Relaxed structures: P63/mmc C(0001) on Fm-3m BaS(100)

15 cells of C(0001) on 4 of BaS(100), with [25-70] along [011]; the film is strained by +4.0% and +0.1% in the plane and +0.4% along its normal. The learned potential PET-MAD placed the film on the substrate, for up to three pairs of terminations. DFT then relaxed up to 6 Å on each side of the interface, with the rest of the substrate held and the rest of the film rigid, and the same atoms of each slab alone.

The interface (Ba24C120S24), relaxed in r2SCAN+rVV10:
168
Lattice="9.034 0 0 0 9.034 0 0 0 43.2" pbc="T T F"
S 0.002 0.002 6.597
S 4.519 0.002 6.597
Ba 2.262 2.259 6.59
Ba 6.779 2.259 6.59
S 0.002 4.519 6.597
S 4.519 4.519 6.597
Ba 2.262 6.776 6.59
Ba 6.779 6.776 6.59
Ba 0.004 0.004 9.731
Ba 4.521 0.004 9.731
S 2.26 2.264 9.722
S 6.777 2.264 9.722
Ba 0.004 4.521 9.731
Ba 4.521 4.521 9.731
S 2.26 6.781 9.722
S 6.777 6.781 9.722
S 0 0 12.939
S 4.517 0 12.939
Ba 2.259 2.259 12.939
Ba 6.775 2.259 12.939
S 0 4.517 12.939
S 4.517 4.517 12.939
Ba 2.259 6.775 12.939
Ba 6.775 6.775 12.939
Ba 0 0 16.133
Ba 4.517 0 16.133
S 2.259 2.259 16.133
S 6.775 2.259 16.133
Ba 0 4.517 16.133
Ba 4.517 4.517 16.133
S 2.259 6.775 16.133
S 6.775 6.775 16.133
Ba 2.255 2.261 19.348
Ba 6.77 2.26 19.347
Ba 2.256 6.78 19.347
Ba 6.769 6.781 19.348
S 4.512 0.004 19.375
S 9.03 0.003 19.365
S 4.513 4.52 19.366
S 9.029 4.521 19.365
Ba 4.504 0.008 22.539
Ba 9.026 0.004 22.514
S 2.25 2.265 22.494
S 6.769 2.264 22.488
Ba 4.514 4.521 22.515
Ba 9.026 4.527 22.512
S 2.252 6.781 22.486
S 6.766 6.784 22.492
C 0.407 0.303 26.021
C 5.631 0.498 26.015
C 7.029 0.909 26.019
C 3.221 1.099 26.019
C 4.62 1.509 26.012
C 0.815 1.703 26.024
C 2.212 2.111 26.025
C 7.438 2.305 26.025
C 8.835 2.711 26.024
C 5.03 2.907 26.015
C 6.428 3.316 26.023
C 2.619 3.507 26.025
C 4.017 3.916 26.02
C 0.213 4.11 26.016
C 1.612 4.521 26.024
C 6.838 4.713 26.02
C 8.237 5.122 26.013
C 4.428 5.317 26.022
C 5.829 5.725 26.022
C 2.02 5.918 26.024
C 3.416 6.327 26.019
C 8.644 6.522 26.022
C 1.009 6.927 26.021
C 6.238 7.121 26.026
C 7.633 7.532 26.025
C 3.828 7.724 26.017
C 5.227 8.131 26.02
C 1.418 8.325 26.015
C 2.816 8.733 26.015
C 8.039 8.932 26.021
C 6.105 1.816 29.35
C 4.296 0.007 29.352
C 0.489 0.203 29.351
C 1.889 0.611 29.352
C 7.112 0.803 29.354
C 8.512 1.211 29.351
C 4.706 1.407 29.352
C 2.293 2.012 29.352
C 3.694 2.415 29.35
C 8.922 2.609 29.35
C 1.285 3.023 29.352
C 6.513 3.216 29.351
C 7.915 3.62 29.352
C 4.099 3.815 29.352
C 5.499 4.22 29.352
C 1.695 4.421 29.352
C 3.094 4.828 29.352
C 8.313 5.022 29.352
C 0.68 5.426 29.352
C 5.908 5.62 29.352
C 7.305 6.033 29.352
C 3.502 6.227 29.351
C 4.902 6.632 29.35
C 1.09 6.825 29.352
C 2.49 7.233 29.352
C 7.717 7.431 29.352
C 0.083 7.837 29.351
C 5.306 8.033 29.351
C 6.706 8.438 29.352
C 2.896 8.633 29.351
C 0.355 0.345 32.697
C 5.578 0.543 32.697
C 6.98 0.948 32.697
C 3.169 1.145 32.697
C 4.571 1.55 32.697
C 0.76 1.748 32.697
C 2.162 2.152 32.697
C 7.385 2.35 32.697
C 8.787 2.754 32.697
C 4.976 2.952 32.697
C 6.378 3.357 32.697
C 2.567 3.554 32.697
C 3.969 3.959 32.697
C 0.158 4.157 32.697
C 1.56 4.561 32.697
C 6.783 4.759 32.697
C 8.185 5.163 32.697
C 4.374 5.361 32.697
C 5.776 5.766 32.697
C 1.964 5.963 32.697
C 3.367 6.368 32.697
C 8.589 6.566 32.697
C 0.958 6.97 32.697
C 6.18 7.168 32.697
C 7.583 7.572 32.697
C 3.771 7.77 32.697
C 5.174 8.175 32.697
C 1.362 8.373 32.697
C 2.765 8.777 32.697
C 7.987 8.975 32.697
C 4.08 0.193 36.252
C 0.269 0.391 36.252
C 1.671 0.795 36.252
C 6.894 0.993 36.252
C 8.296 1.398 36.252
C 4.485 1.595 36.252
C 5.887 2 36.252
C 2.076 2.197 36.252
C 3.478 2.602 36.252
C 8.701 2.8 36.252
C 1.069 3.204 36.252
C 6.292 3.402 36.252
C 7.694 3.807 36.252
C 3.883 4.004 36.252
C 5.285 4.409 36.252
C 1.474 4.606 36.252
C 2.876 5.011 36.252
C 8.098 5.209 36.252
C 0.467 5.613 36.252
C 5.689 5.811 36.252
C 7.092 6.216 36.252
C 3.28 6.413 36.252
C 4.683 6.818 36.252
C 0.871 7.015 36.252
C 2.274 7.42 36.252
C 7.496 7.618 36.252
C 8.899 8.023 36.252
C 5.087 8.22 36.252
C 6.489 8.625 36.252
C 2.678 8.822 36.252

The strained slab of P63/mmc C(0001) alone (C120), relaxed in r2SCAN+rVV10:
120
Lattice="9.034 0 0 0 9.034 0 0 0 24" pbc="T T F"
C 0.459 0.211 7.035
C 5.684 0.404 7.033
C 7.082 0.812 7.034
C 3.273 1.006 7.034
C 4.672 1.415 7.034
C 0.865 1.61 7.033
C 2.264 2.018 7.033
C 7.491 2.209 7.037
C 8.888 2.619 7.034
C 5.082 2.814 7.035
C 6.482 3.221 7.037
C 2.674 3.417 7.036
C 4.072 3.826 7.034
C 0.262 4.016 7.033
C 1.66 4.426 7.036
C 6.888 4.62 7.035
C 8.286 5.028 7.032
C 4.482 5.223 7.036
C 5.879 5.632 7.036
C 2.07 5.824 7.036
C 3.47 6.232 7.034
C 8.696 6.426 7.034
C 1.06 6.836 7.037
C 6.29 7.028 7.033
C 7.687 7.439 7.032
C 3.877 7.631 7.034
C 5.277 8.038 7.033
C 1.468 8.234 7.036
C 2.866 8.642 7.035
C 8.095 8.837 7.035
C 0.551 0.14 10.395
C 1.951 0.546 10.392
C 7.173 0.743 10.393
C 8.572 1.148 10.393
C 4.763 1.34 10.391
C 6.162 1.75 10.396
C 2.357 1.946 10.392
C 3.757 2.352 10.389
C 8.98 2.547 10.39
C 1.345 2.955 10.39
C 6.57 3.149 10.389
C 7.97 3.557 10.388
C 4.162 3.751 10.39
C 5.561 4.16 10.392
C 1.756 4.355 10.389
C 3.155 4.763 10.389
C 8.376 4.957 10.388
C 0.742 5.361 10.392
C 5.968 5.559 10.395
C 7.366 5.968 10.388
C 3.564 6.162 10.389
C 4.962 6.572 10.39
C 1.149 6.762 10.39
C 2.549 7.167 10.389
C 7.776 7.366 10.394
C 0.141 7.774 10.391
C 5.37 7.97 10.393
C 6.769 8.378 10.39
C 2.956 8.566 10.39
C 4.355 8.975 10.391
C 0.513 0.185 13.754
C 5.735 0.383 13.753
C 7.137 0.787 13.754
C 3.326 0.985 13.753
C 4.729 1.39 13.754
C 0.917 1.587 13.753
C 2.319 1.992 13.754
C 7.542 2.19 13.753
C 8.944 2.594 13.754
C 5.133 2.792 13.753
C 6.535 3.197 13.754
C 2.724 3.394 13.753
C 4.126 3.799 13.754
C 0.315 3.997 13.753
C 1.717 4.401 13.754
C 6.94 4.599 13.753
C 8.342 5.003 13.754
C 4.531 5.201 13.753
C 5.933 5.606 13.754
C 2.122 5.803 13.753
C 3.524 6.208 13.754
C 8.747 6.406 13.753
C 1.115 6.81 13.754
C 6.338 7.008 13.753
C 7.74 7.412 13.754
C 3.928 7.61 13.753
C 5.331 8.015 13.754
C 1.519 8.213 13.753
C 2.922 8.617 13.754
C 8.144 8.815 13.753
C 4.237 0.033 17.309
C 0.426 0.231 17.308
C 1.828 0.635 17.309
C 7.051 0.833 17.308
C 8.453 1.238 17.309
C 4.642 1.435 17.308
C 6.044 1.84 17.309
C 2.233 2.037 17.308
C 3.635 2.442 17.309
C 8.858 2.64 17.308
C 1.226 3.044 17.309
C 6.449 3.242 17.308
C 7.851 3.647 17.309
C 4.04 3.844 17.308
C 5.442 4.249 17.309
C 1.631 4.447 17.308
C 3.033 4.851 17.309
C 8.256 5.049 17.308
C 0.624 5.453 17.309
C 5.846 5.651 17.308
C 7.249 6.056 17.309
C 3.437 6.253 17.308
C 4.84 6.658 17.309
C 1.028 6.856 17.308
C 2.431 7.26 17.309
C 7.653 7.458 17.308
C 0.022 7.862 17.309
C 5.244 8.06 17.308
C 6.646 8.465 17.309
C 2.835 8.662 17.308
